Relaxed crystal structures

Li8PbO6 (R-3), relaxed in HSE06:
{"group": "R-3", "cell": {"a": 5.507, "c": 15.578}, "sites": [["Li", "6c", 0, 0, 0.3503], ["Li", "18f", 0.0211, 0.3729, 0.8787], ["Pb", "3a", 0, 0, 0], ["O", "18f", 0.0097, 0.3579, 0.7504]]}

Li8GeO6 (R-3), relaxed in HSE06:
{"group": "R-3", "cell": {"a": 5.302, "c": 14.633}, "sites": [["Li", "6c", 0, 0, 0.3421], ["Li", "18f", 0.0199, 0.3765, 0.8822], ["Ge", "3a", 0, 0, 0], ["O", "18f", 0.0293, 0.375, 0.7437]]}

Li8GeO6 (Cm), relaxed in HSE06:
{"group": "Cm", "cell": {"a": 5.483, "b": 9.535, "c": 5.699, "beta": 108.34}, "sites": [["Ge", "2a", 0, 0, 0], ["O", "2a", 0.1104, 0, 0.3332], ["O", "2a", 0.6641, 0, 0.9177], ["O", "4b", 0.1278, 0.1527, 0.9143], ["O", "4b", 0.1296, 0.333, 0.3949], ["Li", "4b", -0.0056, 0.3327, -0.0221], ["Li", "2a", 0.7326, 0, 0.285], ["Li", "4b", 0.2738, 0.18, 0.284], ["Li", "2a", 0.5303, 0, 0.5583], ["Li", "4b", 0.0089, 0.1752, 0.5586]]}

Li8HfO6 (R-3), relaxed in HSE06:
{"group": "R-3", "cell": {"a": 5.44, "c": 15.35}, "sites": [["Li", "6c", 0, 0, 0.3448], ["Li", "18f", 0.0185, 0.375, 0.8783], ["Hf", "3a", 0, 0, 0], ["O", "18f", 0.0174, 0.3618, 0.7479]]}

Li8SnO6 (Cm), relaxed in HSE06:
{"group": "Cm", "cell": {"a": 5.62, "b": 9.76, "c": 5.763, "beta": 109.56}, "sites": [["Sn", "2a", 0, 0, 0], ["O", "2a", 0.1304, 0, 0.3694], ["O", "2a", 0.6381, 0, 0.9258], ["O", "4b", 0.1486, 0.1671, 0.9289], ["O", "4b", 0.1443, 0.3334, 0.4115], ["Li", "4b", 1.0031, 0.3339, 0.9956], ["Li", "2a", 0.7441, 0, 0.3145], ["Li", "4b", 0.2904, 0.1852, 0.2996], ["Li", "2a", 0.5137, 0, 0.5656], ["Li", "4b", 0.0359, 0.1799, 0.576]]}

Li8SiO6 (Cm), relaxed in HSE06:
{"group": "Cm", "cell": {"a": 5.411, "b": 9.384, "c": 5.662, "beta": 107.44}, "sites": [["Si", "2a", 0, 0, 0], ["O", "2a", 0.0967, 0, 0.3084], ["O", "2a", 0.6831, 0, 0.917], ["O", "4b", 0.1187, 0.1438, 0.9122], ["O", "4b", 0.1248, 0.3326, 0.3938], ["Li", "4b", 0.9907, 0.332, 0.9682], ["Li", "2a", 0.727, 0, 0.2734], ["Li", "4b", 0.2681, 0.1779, 0.2786], ["Li", "2a", 0.5442, 0, 0.5621], ["Li", "4b", -0.0003, 0.173, 0.5547]]}

Li8GeO6 (C2), relaxed in HSE06:
{"group": "C2", "cell": {"a": 4.497, "b": 13.306, "c": 4.506, "beta": 91.65}, "sites": [["Ge", "2a", 0, 0, 0], ["Li", "2b", 0.5, -0.0065, 0.5], ["O", "4c", 0.2365, 0.0715, 0.2386], ["O", "4c", 0.2234, 0.9154, 0.7861], ["O", "4c", 0.2622, 0.2477, 0.7272], ["Li", "2a", 0.5, 0.1495, 0], ["Li", "2b", 0, 0.1529, 0.5], ["Li", "2b", 0.5, 0.1699, 0.5], ["Li", "2a", 0, 0.8142, 0], ["Li", "2a", 0.5, 0.8131, 0], ["Li", "2b", 0, 0.8419, 0.5], ["Li", "2b", 0.5, 0.8214, 0.5]]}

Li8GeO6 (P31m), relaxed in HSE06:
{"group": "P31m", "cell": {"a": 5.435, "c": 5.302}, "sites": [["Ge", "1a", 0, 0, 0], ["O", "1a", 0, 0, 0.3316], ["O", "3c", 0.311, 0, 0.9064], ["O", "2b", "1/3", "2/3", 0.4222], ["Li", "2b", "1/3", "2/3", 0.0343], ["Li", "3c", 0.3402, 0, 0.336], ["Li", "3c", 0.5985, 0, 0.6364]]}

Li8GeO6 (Cm), relaxed in r2SCAN:
{"group": "Cm", "cell": {"a": 5.487, "b": 9.546, "c": 5.688, "beta": 108.38}, "sites": [["Ge", "2a", 0, 0, 0], ["O", "2a", 0.1111, 0, 0.3357], ["O", "2a", 0.6637, 0, 0.9182], ["O", "4b", 0.1285, 0.1529, 0.9148], ["O", "4b", 0.1296, 0.333, 0.3946], ["Li", "4b", 0.9949, 0.3327, 0.9785], ["Li", "2a", 0.7333, 0, 0.2855], ["Li", "4b", 0.2737, 0.1798, 0.2841], ["Li", "2a", 0.528, 0, 0.5583], ["Li", "4b", 0.0099, 0.1743, 0.5583]]}

Li8ZrO6 (R-3), relaxed in HSE06:
{"group": "R-3", "cell": {"a": 5.45, "c": 15.392}, "sites": [["Li", "6c", 0, 0, 0.3452], ["Li", "18f", 0.0185, 0.3746, 0.8782], ["Zr", "3a", 0, 0, 0], ["O", "18f", 0.0167, 0.3613, 0.7482]]}
